Relaxed structures: Hf5Pt3

A uniaxial stress strained Hf5Pt3 along [001]. Positive strain is tensile. The atoms and the rest of the lattice relaxed, so that the only stress is the imposed one.

Hf5Pt3 (P-4m2), relaxed in optPBE-vdW (VASP):
{"group": "P-4m2", "cell": {"a": 5.347, "c": 5.312}, "sites": [["Hf", "1a", 0, 0, 0], ["Hf", "4k", 0.2517, 0.5, 0.2624], ["Pt", "1d", 0, 0, 0.5], ["Pt", "2g", 0, 0.5, 0.7799]]}

Hf5Pt3 (P-4m2), relaxed in LDA (VASP):
{"group": "P-4m2", "cell": {"a": 5.213, "c": 5.216}, "sites": [["Hf", "1a", 0, 0, 0], ["Hf", "4k", 0.2511, 0.5, 0.2619], ["Pt", "1d", 0, 0, 0.5], ["Pt", "2g", 0, 0.5, 0.7756]]}

Hf5Pt3 (P-4m2), +1% uniaxial strain along [001], relaxed in r2SCAN (our DFT code):
{"group": "P-4m2", "cell": {"a": 5.292, "c": 5.331}, "sites": [["Hf", "1a", 0, 0, 0], ["Hf", "4k", 0.2512, 0.5, 0.2636], ["Pt", "1d", 0, 0, 0.5], ["Pt", "2g", 0, 0.5, 0.78]]}

Hf5Pt3 (P-4m2), +1% uniaxial strain along [001], relaxed in PBEsol (our DFT code):
{"group": "P-4m2", "cell": {"a": 5.251, "c": 5.303}, "sites": [["Hf", "1a", 0, 0, 0], ["Hf", "4k", 0.2511, 0.5, 0.2622], ["Pt", "1d", 0, 0, 0.5], ["Pt", "2g", 0, 0.5, 0.776]]}

Hf5Pt3 (P-4m2), +1% uniaxial strain along [001], relaxed in optPBE-vdW (VASP):
{"group": "P-4m2", "cell": {"a": 5.333, "c": 5.365}, "sites": [["Hf", "1a", 0, 0, 0], ["Hf", "4k", 0.2517, 0.5, 0.2629], ["Pt", "1d", 0, 0, 0.5], ["Pt", "2g", 0, 0.5, 0.7806]]}

Hf5Pt3 (P-4m2), +1% uniaxial strain along [001], relaxed in LDA (VASP):
{"group": "P-4m2", "cell": {"a": 5.199, "c": 5.268}, "sites": [["Hf", "1a", 0, 0, 0], ["Hf", "4k", 0.251, 0.5, 0.2622], ["Pt", "1d", 0, 0, 0.5], ["Pt", "2g", 0, 0.5, 0.7759]]}

Hf5Pt3 (P-4m2), +2% uniaxial strain along [001], relaxed in r2SCAN (our DFT code):
{"group": "P-4m2", "cell": {"a": 5.278, "c": 5.383}, "sites": [["Hf", "1a", 0, 0, 0], ["Hf", "4k", 0.2511, 0.5, 0.2644], ["Pt", "1d", 0, 0, 0.5], ["Pt", "2g", 0, 0.5, 0.7808]]}

Hf5Pt3 (P-4m2), +2% uniaxial strain along [001], relaxed in PBEsol (our DFT code):
{"group": "P-4m2", "cell": {"a": 5.238, "c": 5.356}, "sites": [["Hf", "1a", 0, 0, 0], ["Hf", "4k", 0.251, 0.5, 0.2628], ["Pt", "1d", 0, 0, 0.5], ["Pt", "2g", 0, 0.5, 0.7764]]}

Hf5Pt3 (P-4m2), +2% uniaxial strain along [001], relaxed in optPBE-vdW (VASP):
{"group": "P-4m2", "cell": {"a": 5.32, "c": 5.418}, "sites": [["Hf", "1a", 0, 0, 0], ["Hf", "4k", 0.2516, 0.5, 0.2635], ["Pt", "1d", 0, 0, 0.5], ["Pt", "2g", 0, 0.5, 0.7815]]}

Hf5Pt3 (P-4m2), +2% uniaxial strain along [001], relaxed in LDA (VASP):
{"group": "P-4m2", "cell": {"a": 5.186, "c": 5.32}, "sites": [["Hf", "1a", 0, 0, 0], ["Hf", "4k", 0.2509, 0.5, 0.2627], ["Pt", "1d", 0, 0, 0.5], ["Pt", "2g", 0, 0.5, 0.7763]]}

Hf5Pt3 (P-4m2), +3% uniaxial strain along [001], relaxed in r2SCAN (our DFT code):
{"group": "P-4m2", "cell": {"a": 5.266, "c": 5.436}, "sites": [["Hf", "1a", 0, 0, 0], ["Hf", "4k", 0.2509, 0.5, 0.2654], ["Pt", "1d", 0, 0, 0.5], ["Pt", "2g", 0, 0.5, 0.7816]]}

Hf5Pt3 (P-4m2), +3% uniaxial strain along [001], relaxed in PBEsol (our DFT code):
{"group": "P-4m2", "cell": {"a": 5.226, "c": 5.408}, "sites": [["Hf", "1a", 0, 0, 0], ["Hf", "4k", 0.2509, 0.5, 0.2635], ["Pt", "1d", 0, 0, 0.5], ["Pt", "2g", 0, 0.5, 0.7769]]}

Hf5Pt3 (P-4m2), +3% uniaxial strain along [001], relaxed in optPBE-vdW (VASP):
{"group": "P-4m2", "cell": {"a": 5.308, "c": 5.472}, "sites": [["Hf", "1a", 0, 0, 0], ["Hf", "4k", 0.2515, 0.5, 0.2643], ["Pt", "1d", 0, 0, 0.5], ["Pt", "2g", 0, 0.5, 0.7824]]}

Hf5Pt3 (P-4m2), +3% uniaxial strain along [001], relaxed in LDA (VASP):
{"group": "P-4m2", "cell": {"a": 5.174, "c": 5.372}, "sites": [["Hf", "1a", 0, 0, 0], ["Hf", "4k", 0.2509, 0.5, 0.2634], ["Pt", "1d", 0, 0, 0.5], ["Pt", "2g", 0, 0.5, 0.7768]]}

Hf5Pt3 (P-4m2), +3% uniaxial strain along [001], relaxed in HSE06 (our DFT code):
{"group": "P-4m2", "cell": {"a": 5.277, "c": 5.439}, "sites": [["Hf", "1a", 0, 0, 0], ["Hf", "4k", 0.2514, 0.5, 0.2655], ["Pt", "1d", 0, 0, 0.5], ["Pt", "2g", 0, 0.5, 0.7816]]}

Hf5Pt3 (P-4m2), +3% uniaxial strain along [001], other dimensions held, relaxed in r2SCAN (our DFT code):
{"group": "P-4m2", "cell": {"a": 5.306, "c": 5.436}, "sites": [["Hf", "1a", 0, 0, 0], ["Hf", "4k", 0.2511, 0.5, 0.2651], ["Pt", "1d", 0, 0, 0.5], ["Pt", "2g", 0, 0.5, 0.7828]]}

Hf5Pt3 (P-4m2), +3% uniaxial strain along [001], other dimensions held, relaxed in PBEsol (our DFT code):
{"group": "P-4m2", "cell": {"a": 5.264, "c": 5.408}, "sites": [["Hf", "1a", 0, 0, 0], ["Hf", "4k", 0.2511, 0.5, 0.2634], ["Pt", "1d", 0, 0, 0.5], ["Pt", "2g", 0, 0.5, 0.778]]}

Hf5Pt3 (P-4m2), +3% uniaxial strain along [001], other dimensions held, relaxed in optPBE-vdW (VASP):
{"group": "P-4m2", "cell": {"a": 5.347, "c": 5.472}, "sites": [["Hf", "1a", 0, 0, 0], ["Hf", "4k", 0.2517, 0.5, 0.264], ["Pt", "1d", 0, 0, 0.5], ["Pt", "2g", 0, 0.5, 0.7836]]}

Hf5Pt3 (P-4m2), +3% uniaxial strain along [001], other dimensions held, relaxed in LDA (VASP):
{"group": "P-4m2", "cell": {"a": 5.213, "c": 5.372}, "sites": [["Hf", "1a", 0, 0, 0], ["Hf", "4k", 0.2511, 0.5, 0.2632], ["Pt", "1d", 0, 0, 0.5], ["Pt", "2g", 0, 0.5, 0.7779]]}
